Relaxed surfaces of Co5Ga6 (Immm)

Miller indices refer to the conventional cell with roughly a = 4.1 Å, b = 5.6 Å, c = 12.2 Å. A slab's termination, or an adsorbate's site, needn't be the most stable one. Unless it was free, the lattice is the bulk crystal's, which may come from another functional.

A (121) slab (30 Co and 36 Ga atoms, net moment 0.5 μB), relaxed in r2SCAN with the first 22 atoms held:
66
Lattice="6.9702 0 0 2.3156 8.6535 0 0 0 26.9221" pbc="T T F"
Ga 4.717 3.332 11.532
Co 3.52 5.531 11.599
Ga 2.324 7.73 11.665
Ga 3.602 0.889 12.331
Co 6.962 7.334 12.347
Co 2.415 3.077 12.358
Ga 8.211 5.252 12.398
Co 1.284 0.606 13.112
Ga 7.004 2.689 13.061
Co 5.83 4.863 13.101
Ga 4.643 7.052 13.128
Ga 5.922 0.21 13.794
Co 4.725 2.409 13.86
Ga 3.529 4.608 13.927
Co 1.197 4.212 14.608
Ga 7.123 6.42 14.592
Co 5.935 8.608 14.619
Ga 2.446 2.129 14.66
Ga 3.555 8.22 15.322
Co 7.035 1.741 15.363
Ga 5.848 3.929 15.39
Co 4.804 6.137 15.373
Ga 6.907 0.965 7.145
Co 5.749 2.985 7.171
Ga 4.631 5.142 7.354
Ga 3.383 2.723 7.689
Ga 8.121 7.097 7.73
Co 4.652 0.623 7.909
Co 2.285 4.9 7.881
Ga 2.294 0.274 8.392
Ga 6.939 4.659 8.459
Co 1.115 2.493 8.596
Co 5.852 6.877 8.591
Ga 3.51 6.488 9.254
Co 2.367 8.624 9.344
Ga 5.786 2.187 9.471
Co 3.447 1.779 10.083
Ga 2.427 3.993 10.076
Co 8.176 6.183 10.109
Ga 7.027 8.353 10.158
Co 7.055 3.738 10.849
Ga 5.805 5.81 10.761
Ga 1.145 1.515 10.851
Co 4.627 7.99 10.864
Ga 2.463 5.724 16.103
Co 8.233 7.926 16.123
Ga 4.717 1.493 16.202
Co 2.412 1.07 16.899
Ga 1.372 3.316 16.869
Co 7.143 5.478 16.865
Ga 5.973 7.651 16.958
Ga 4.748 5.117 17.517
Ga 7.008 0.803 17.611
Co 5.998 3.02 17.63
Co 3.568 7.28 17.6
Ga 3.675 2.574 18.44
Co 2.518 4.803 18.483
Ga 8.24 7.003 18.56
Co 1.408 2.243 19.069
Co 5.956 6.527 19.116
Ga 2.694 0.093 19.244
Ga 7.279 4.479 19.335
Co 4.833 4.231 19.714
Co 2.636 8.631 19.801
Ga 6.062 2.096 19.978
Ga 3.678 6.375 19.998

A (121) slab (30 Co and 36 Ga atoms), relaxed in r2SCAN:
66
Lattice="6.9702 0 0 2.3156 8.6535 0 0 0 26.9252" pbc="T T F"
Ga 1.06 3.458 7.002
Ga 5.763 7.769 7.007
Co 2.273 1.236 7.17
Co 6.79 5.56 7.267
Ga 6.89 0.952 7.708
Co 5.768 3.079 7.764
Ga 4.512 5.261 7.796
Ga 8.196 7.169 8.374
Ga 3.482 2.882 8.503
Co 2.209 4.957 8.532
Co 4.614 0.719 8.57
Ga 2.283 0.245 9.321
Co 5.866 6.848 9.341
Co 1.154 2.46 9.387
Ga 6.874 4.597 9.403
Ga 3.514 6.451 9.958
Co 2.315 8.633 10.009
Ga 5.781 2.191 10.121
Co 3.443 1.82 10.829
Ga 2.409 4.034 10.776
Co 8.179 6.216 10.825
Ga 7.015 8.384 10.844
Ga 5.807 5.806 11.544
Ga 1.114 1.493 11.609
Co 7.046 3.708 11.613
Co 4.622 7.967 11.6
Ga 4.716 3.333 12.275
Co 3.526 5.536 12.319
Ga 2.318 7.743 12.374
Ga 3.599 0.894 13.053
Co 2.408 3.081 13.075
Ga 8.213 5.264 13.114
Co 6.967 7.348 13.067
Ga 7.002 2.676 13.812
Co 1.279 0.592 13.858
Co 5.838 4.859 13.851
Ga 4.646 7.046 13.872
Ga 5.928 0.197 14.552
Co 4.72 2.404 14.606
Ga 3.53 4.607 14.65
Co 1.199 4.232 15.312
Ga 7.131 6.447 15.316
Co 5.939 8.626 15.326
Ga 2.438 2.134 15.382
Co 7.037 1.724 16.101
Ga 5.836 3.906 16.149
Co 4.802 6.12 16.096
Ga 3.546 8.21 16.081
Ga 2.465 5.749 16.804
Co 8.246 7.96 16.917
Ga 4.731 1.489 16.967
Ga 1.372 3.343 17.522
Co 7.091 5.48 17.538
Co 2.38 1.092 17.584
Ga 5.962 7.695 17.604
Co 6.037 2.983 18.394
Ga 4.764 5.058 18.423
Co 3.631 7.221 18.355
Ga 7.02 0.771 18.551
Ga 3.734 2.679 19.129
Co 2.477 4.862 19.161
Ga 8.325 6.988 19.217
Co 1.455 2.38 19.659
Co 5.972 6.705 19.756
Ga 2.482 0.171 19.918
Ga 7.186 4.482 19.923

A (127) slab (40 Co and 48 Ga atoms, net moment 1.1 μB), relaxed in r2SCAN with the first 37 atoms held:
88
Lattice="9.8259 0 0 -3.0682 10.0876 0 0 0 25.5892" pbc="T T F"
Ga 2.622 7.139 10.699
Co 5.094 7.104 10.678
Ga 7.583 7.084 10.658
Co 0.197 7.043 10.778
Ga 5.842 0.913 11.138
Ga 0.836 1.021 11.219
Co 3.339 0.967 11.178
Co 3.413 4.979 11.578
Co -1.484 4.917 11.679
Ga 0.987 4.882 11.658
Ga 5.852 4.937 11.699
Ga 1.078 8.926 12.034
Co -1.412 8.947 12.054
Ga 5.943 8.982 12.075
Co 3.517 8.885 12.154
Ga -0.663 2.755 12.514
Co 6.659 2.809 12.554
Ga 4.156 2.863 12.595
Ga 4.308 6.725 13.034
Co 6.734 6.821 12.954
Ga -0.653 6.78 13.075
Co 1.836 6.76 13.055
Co 4.977 0.701 13.43
Ga 7.466 0.681 13.41
Co 0.08 0.64 13.53
Ga 2.506 0.736 13.451
Ga 2.657 4.597 13.89
Co 0.154 4.652 13.93
Ga 7.477 4.706 13.971
Co 0.228 8.664 14.33
Ga -2.198 8.567 14.41
Co 5.157 8.602 14.431
Ga 2.667 8.622 14.451
Ga 0.961 2.523 14.786
Co 8.297 2.544 14.806
Ga 5.826 2.579 14.827
Co 3.4 2.482 14.906
Co 0.267 5.361 7.142
Ga 2.685 5.475 7.079
Ga 7.73 5.723 7.226
Ga 0.919 3.171 7.81
Ga 5.807 3.427 7.865
Co 3.352 3.353 8.05
Co 8.237 3.433 8.031
Ga 5.973 7.369 8.335
Ga 0.974 7.328 8.39
Co 3.453 7.336 8.428
Ga 9.052 1.182 8.745
Ga 4.126 1.163 8.822
Co 6.555 1.313 8.826
Co 1.693 1.203 9.027
Ga 4.292 5.224 9.258
Co 1.786 5.213 9.425
Co 6.724 5.199 9.428
Ga -0.637 5.269 9.382
Ga -0.571 9.123 9.655
Ga 4.292 9.275 9.715
Co 6.798 9.219 9.763
Co 0.078 3.111 10.216
Ga 7.481 3.005 10.304
Ga 2.54 3.08 10.328
Co 5.019 3.083 10.334
Ga 5.981 6.447 15.257
Co 3.442 6.525 15.289
Ga 0.959 6.587 15.392
Co 1.742 0.32 15.807
Co 6.622 0.422 15.75
Ga 4.212 0.287 15.928
Ga 9.081 0.396 15.899
Ga 4.278 4.403 16.044
Ga -0.672 4.408 16.121
Co 1.795 4.394 16.113
Co 6.728 4.321 16.251
Ga -0.663 8.262 16.725
Co 6.692 8.321 16.66
Ga 4.22 8.423 16.778
Co 0.138 2.264 17.103
Co 5.055 2.268 17.137
Ga 2.557 2.086 17.298
Ga 7.512 2.114 17.289
Co 5.008 6.223 17.435
Co 0.114 6.093 17.621
Ga 2.562 6.286 17.663
Ga 7.466 6.318 17.768
Co 3.528 4.079 18.308
Co 8.434 4.147 18.359
Ga 1.057 4.029 18.558
Ga 5.915 4.156 18.59

A (101) slab (20 Co and 24 Ga atoms, net moment 0.6 μB), relaxed in r2SCAN with the first 19 atoms held:
44
Lattice="5.5943 0 0 -2.7971 6.3843 0 0 0 28.6723" pbc="T T F"
Ga 1.441 0.542 11.451
Ga 4.154 0.542 11.451
Co 0 2.442 12.068
Co 2.797 2.547 12.125
Ga -1.316 4.411 12.738
Ga 1.316 4.411 12.738
Co 2.797 6.276 13.352
Co 0 6.381 13.408
Ga 1.357 1.896 14.025
Ga 4.238 1.896 14.025
Co 2.797 3.754 14.647
Ga -1.357 5.611 15.27
Ga 1.357 5.611 15.27
Co 0 1.127 15.887
Co 2.797 1.231 15.943
Ga -1.316 3.096 16.557
Ga 1.316 3.096 16.557
Co 2.797 4.96 17.17
Co 0 5.065 17.227
Co 0 0.121 7.263
Ga 1.457 2.06 7.517
Ga 4.137 2.06 7.517
Co 0 3.787 8.246
Co 2.797 3.886 8.367
Ga -1.302 5.673 8.953
Ga 1.302 5.673 8.953
Co 0 1.206 9.547
Co 2.797 1.264 9.513
Ga -1.366 3.181 10.198
Ga 1.366 3.181 10.198
Co 2.797 5.047 10.873
Ga 1.347 0.588 17.872
Ga 4.247 0.588 17.872
Co 2.797 2.422 18.471
Ga -1.354 4.302 19.055
Ga 1.354 4.302 19.055
Co 0 6.312 19.781
Co 2.797 6.255 19.776
Ga 1.364 1.737 20.564
Ga 4.231 1.737 20.564
Co 2.797 3.615 20.848
Co 0 3.657 20.952
Ga -1.41 5.404 21.612
Ga 1.41 5.404 21.612

A (114) slab (50 Co and 60 Ga atoms), relaxed in r2SCAN:
110
Lattice="8.9579 0 0 1.9157 13.6662 0 0 0 24.6736" pbc="T T F"
Ga 2.778 4.184 7.123
Ga 3.736 11.018 7.123
Co 8.246 1.436 7.234
Co 9.204 8.269 7.234
Ga 5.345 4.951 7.436
Ga 6.303 11.784 7.436
Ga 8.123 5.835 7.591
Ga 9.081 12.668 7.591
Co 1.809 2.015 7.696
Co 2.767 8.848 7.696
Co 4.489 2.78 7.912
Ga 1.915 6.574 7.928
Co 5.447 9.614 7.912
Ga 2.873 13.407 7.928
Ga 3.621 0.536 8.283
Co 7.175 3.66 8.278
Ga 4.579 7.369 8.283
Co 8.133 10.493 8.278
Co 0.888 4.467 8.518
Co 1.846 11.3 8.518
Ga 6.277 1.422 8.661
Ga 7.235 8.255 8.661
Ga 9.015 2.346 9.316
Co 6.376 6.092 9.337
Ga 9.973 9.179 9.316
Co 7.334 12.925 9.337
Ga 2.739 3.117 9.649
Ga 3.697 9.95 9.649
Co 8.103 0.037 9.754
Co 9.061 6.87 9.754
Ga 5.379 3.857 9.92
Ga 6.337 10.69 9.92
Co 1.805 0.821 10.073
Co 2.762 7.654 10.073
Ga 8.138 4.634 10.305
Ga 9.096 11.467 10.305
Co 4.473 1.6 10.467
Co 5.431 8.434 10.467
Ga 1.868 5.386 10.595
Ga 2.826 12.219 10.595
Co 7.138 2.408 10.825
Co 8.095 9.241 10.825
Ga 4.507 6.208 10.924
Ga 5.465 13.041 10.924
Ga 6.299 0.234 11.455
Ga 7.257 7.067 11.455
Co 3.686 4.057 11.669
Co 4.644 10.89 11.669
Ga 8.959 1.081 11.809
Ga 9.917 7.914 11.809
Co 6.361 4.839 11.996
Co 7.318 11.672 11.996
Ga 2.665 1.857 12.114
Ga 3.622 8.691 12.114
Co 9.013 5.633 12.337
Co 9.971 12.466 12.337
Ga 5.445 2.576 12.559
Ga 6.403 9.409 12.559
Co 2.707 6.427 12.678
Co 3.665 13.26 12.678
Ga 8.109 3.353 12.865
Ga 9.066 10.186 12.865
Co 4.424 0.377 13.005
Co 5.382 7.21 13.005
Ga 1.811 4.2 13.219
Ga 2.769 11.033 13.219
Ga 4.561 5.058 13.75
Ga 5.519 11.892 13.75
Co 0.972 2.026 13.849
Co 1.93 8.859 13.849
Ga 7.2 5.881 14.079
Ga 8.158 12.714 14.079
Co 3.637 2.833 14.207
Co 4.595 9.666 14.207
Ga 0.93 6.633 14.369
Ga 1.888 13.466 14.369
Co 6.305 3.612 14.601
Co 7.263 10.445 14.601
Ga 2.731 0.576 14.754
Ga 3.689 7.409 14.754
Co 8.965 4.397 14.92
Co 9.923 11.23 14.92
Ga 5.371 1.317 15.025
Ga 6.329 8.15 15.025
Co 2.692 5.175 15.336
Co 3.65 12.008 15.336
Ga 8.053 2.088 15.357
Ga 9.011 8.921 15.357
Ga 1.833 3.012 16.013
Ga 2.791 9.845 16.013
Co 8.18 6.8 16.156
Co 9.138 13.633 16.156
Co 0.935 0.774 16.395
Ga 4.489 3.898 16.39
Co 1.893 7.607 16.395
Ga 5.447 10.731 16.39
Ga 7.153 4.693 16.745
Ga 8.111 11.526 16.745
Co 3.621 1.653 16.762
Co 4.579 8.486 16.762
Co 6.301 2.419 16.977
Co 7.259 9.252 16.977
Ga 0.945 5.432 17.083
Ga 1.903 12.265 17.083
Ga 3.723 6.316 17.237
Ga 4.681 13.149 17.237
Co 8.822 2.998 17.44
Co 9.78 9.831 17.44
Ga 5.332 0.249 17.551
Ga 6.29 7.082 17.551

A (127) slab (40 Co and 48 Ga atoms), relaxed in r2SCAN:
88
Lattice="9.8259 0 0 -3.0682 10.0876 0 0 0 24.6935" pbc="T T F"
Ga 0.96 9.775 7.021
Ga 5.845 9.809 7.007
Co -1.566 9.74 7.241
Co 3.336 9.709 7.249
Ga -0.6 3.677 7.519
Co 6.724 3.639 7.629
Ga 4.359 3.785 7.597
Ga 4.319 7.549 7.931
Ga -0.571 7.56 7.875
Co 6.75 7.755 7.947
Co 1.883 7.711 8.151
Ga 7.465 1.487 8.328
Ga 2.502 1.643 8.258
Co 4.998 1.584 8.407
Co 0.088 1.519 8.455
Ga 2.63 5.486 8.704
Ga 7.535 5.618 8.816
Co 0.201 5.531 8.875
Co 0.181 9.56 9.355
Ga -2.239 9.439 9.503
Co 5.132 9.477 9.481
Ga 2.63 9.501 9.553
Ga 0.942 3.396 9.735
Co 3.367 3.388 9.792
Co 8.252 3.427 9.805
Ga 5.819 3.445 9.862
Ga 5.952 7.274 10.193
Co 3.467 7.34 10.285
Ga 0.934 7.419 10.335
Ga 4.171 1.257 10.709
Co 6.623 1.299 10.699
Co 1.71 1.257 10.778
Ga 9.058 1.273 10.766
Ga 4.251 5.231 11.112
Ga -0.695 5.311 11.136
Co 1.774 5.252 11.159
Co 6.702 5.211 11.271
Ga -0.548 9.162 11.643
Co 6.749 9.19 11.711
Ga 4.269 9.253 11.723
Co 0.098 3.152 12.052
Ga 7.499 3.045 12.154
Ga 2.533 3.11 12.155
Co 5.008 3.086 12.185
Ga 2.617 7.133 12.539
Co 5.108 7.093 12.508
Ga 7.583 7.069 12.538
Co 0.191 7.027 12.641
Ga 5.846 0.925 12.97
Co 3.366 0.989 12.982
Ga 0.838 1.017 13.051
Co 3.413 4.968 13.423
Co -1.484 4.926 13.534
Ga 0.984 4.868 13.557
Ga 5.865 4.948 13.582
Co -1.421 8.922 13.915
Ga 1.058 8.906 13.927
Co 3.493 8.88 13.995
Ga 5.945 8.922 13.984
Ga -0.644 2.76 14.358
Co 6.648 2.839 14.408
Ga 4.164 2.905 14.501
Ga 4.297 6.733 14.832
Co 1.863 6.752 14.889
Co 6.748 6.791 14.901
Ga -0.653 6.782 14.959
Ga 7.486 0.678 15.141
Ga 2.529 0.74 15.191
Co 4.983 0.702 15.213
Co 0.108 0.619 15.339
Co 0.089 4.648 15.818
Ga 2.581 4.56 15.877
Ga 7.485 4.692 15.99
Co 0.202 8.66 16.238
Co 5.117 8.595 16.287
Ga -2.212 8.536 16.436
Ga 2.65 8.692 16.365
Co 8.232 2.468 16.542
Co 3.365 2.423 16.746
Ga 0.861 2.619 16.819
Ga 5.796 2.63 16.763
Ga 5.757 6.394 17.096
Co 3.391 6.54 17.065
Ga 0.889 6.502 17.175
Co 6.78 0.47 17.444
Co 1.856 0.438 17.453
Ga 4.27 0.369 17.686
Ga 9.156 0.403 17.673
